Relaxed structures from a DFT study of RuO4 adsorbed on bare Si(100), with buckled dimers (p(2×2))

They can include metastable forms and reference structures, such as a clean host or a free molecule. Learned potentials proposed many of the starting structures, and made any amorphous part.

A slab (H16O4RuSi56), relaxed in r2SCAN+rVV10 with the first 32 atoms held:
77
Lattice="10.8715 0 0 0 10.8715 0 0 0 26" pbc="T T F"
H 0.814 0.797 5.007
H 6.227 0.815 5
H 1.92 1.904 5.007
H 7.338 1.927 5
H 3.515 3.532 5.007
H 8.969 3.509 5
H 4.622 4.638 5.007
H 10.08 4.62 5
H 6.25 6.233 5.007
H 0.791 6.251 5
H 7.356 7.339 5.007
H 1.903 7.362 5
H 3.533 8.945 5
H 8.951 8.968 5.007
H 4.644 10.056 5
H 10.057 10.074 5.007
Si 0 0 5.929
Si 5.436 0 5.929
Si 2.718 2.718 5.929
Si 8.154 2.718 5.929
Si 0 5.436 5.929
Si 5.436 5.436 5.929
Si 2.718 8.154 5.929
Si 8.154 8.154 5.929
Si 4.077 1.359 7.287
Si 9.513 1.359 7.287
Si 1.359 4.077 7.287
Si 6.795 4.077 7.287
Si 4.077 6.795 7.287
Si 9.513 6.795 7.287
Si 1.359 9.513 7.287
Si 6.795 9.513 7.287
Si 5.473 2.706 8.638
Si 2.729 5.445 8.639
Si 8.179 5.401 8.632
Si 5.387 8.198 8.627
Si 8.143 0.023 8.658
Si 10.84 2.722 8.651
Si 0.036 8.125 8.654
Si 2.698 10.869 8.651
Si 4.095 4.065 9.94
Si 6.757 6.779 9.852
Si 9.513 9.491 9.942
Si 1.294 1.326 9.984
Si 6.828 1.414 10.083
Si 9.505 4.056 10.08
Si 1.423 6.794 10.068
Si 4.048 9.543 10.062
Si 2.708 2.707 11.25
Si 8.096 8.101 11.169
Si 5.478 5.438 11.253
Si 5.385 0.092 11.393
Si 0.08 5.384 11.393
Si 10.8 10.839 11.369
Si 2.75 8.171 11.511
Si 8.168 2.747 11.571
Si 9.509 6.807 12.529
Si 6.822 9.536 12.528
Si 4.086 1.529 12.777
Si 1.372 3.936 12.772
Si 6.66 4.158 12.823
Si 4.216 6.752 12.769
Si 9.585 1.333 12.898
Si 1.294 9.506 12.854
Si 2.024 0.743 13.528
Si 3.444 4.687 13.528
Si 7.918 5.865 13.943
Si 5.931 7.927 13.945
Si 10.234 8.567 13.87
Si 8.555 10.303 13.885
Si 0.45 2.295 14.221
Si 5.028 3.155 14.241
Ru 7.879 7.865 15.412
O 9.855 8.033 15.369
O 8.024 9.844 15.368
O 8.072 5.902 15.565
O 5.908 8.034 15.57

A slab (H16O4RuSi56, net moment 2 μB), relaxed in r2SCAN+rVV10 with the first 32 atoms held:
77
Lattice="10.8715 0 0 0 10.8715 0 0 0 26" pbc="T T F"
H 0.814 0.797 5.007
H 6.227 0.815 5
H 1.92 1.904 5.007
H 7.338 1.927 5
H 3.515 3.532 5.007
H 8.969 3.509 5
H 4.622 4.638 5.007
H 10.08 4.62 5
H 6.25 6.233 5.007
H 0.791 6.251 5
H 7.356 7.339 5.007
H 1.903 7.362 5
H 3.533 8.945 5
H 8.951 8.968 5.007
H 4.644 10.056 5
H 10.057 10.074 5.007
Si 0 0 5.929
Si 5.436 0 5.929
Si 2.718 2.718 5.929
Si 8.154 2.718 5.929
Si 0 5.436 5.929
Si 5.436 5.436 5.929
Si 2.718 8.154 5.929
Si 8.154 8.154 5.929
Si 4.077 1.359 7.287
Si 9.513 1.359 7.287
Si 1.359 4.077 7.287
Si 6.795 4.077 7.287
Si 4.077 6.795 7.287
Si 9.513 6.795 7.287
Si 1.359 9.513 7.287
Si 6.795 9.513 7.287
Si 5.473 2.707 8.639
Si 10.839 2.725 8.648
Si 2.73 5.444 8.64
Si 8.177 5.404 8.636
Si 5.391 8.195 8.633
Si 2.701 10.868 8.648
Si 8.142 0.022 8.655
Si 0.035 8.124 8.651
Si 4.103 4.072 9.945
Si 6.768 6.788 9.869
Si 9.509 9.488 9.935
Si 1.302 1.335 9.972
Si 6.824 1.407 10.08
Si 9.503 4.053 10.08
Si 1.415 6.789 10.064
Si 4.044 9.54 10.064
Si 2.711 2.711 11.25
Si 8.108 8.11 11.194
Si 5.485 5.443 11.264
Si 10.807 10.843 11.339
Si 5.383 0.085 11.396
Si 0.071 5.384 11.395
Si 2.737 8.168 11.505
Si 8.166 2.736 11.567
Si 9.532 6.823 12.56
Si 6.839 9.559 12.551
Si 4.089 1.532 12.775
Si 1.371 3.94 12.768
Si 6.669 4.148 12.828
Si 4.207 6.76 12.77
Si 1.279 9.522 12.831
Si 9.608 1.324 12.872
Si 2.025 0.749 13.521
Si 3.443 4.692 13.529
Si 10.258 8.572 13.917
Si 8.565 10.323 13.92
Si 7.958 5.823 13.951
Si 5.881 7.977 13.96
Si 0.448 2.297 14.21
Si 5.027 3.159 14.24
Ru 7.976 7.991 15.388
O 9.987 8.078 15.444
O 8.041 9.991 15.432
O 8.013 5.973 15.547
O 5.94 8.001 15.559
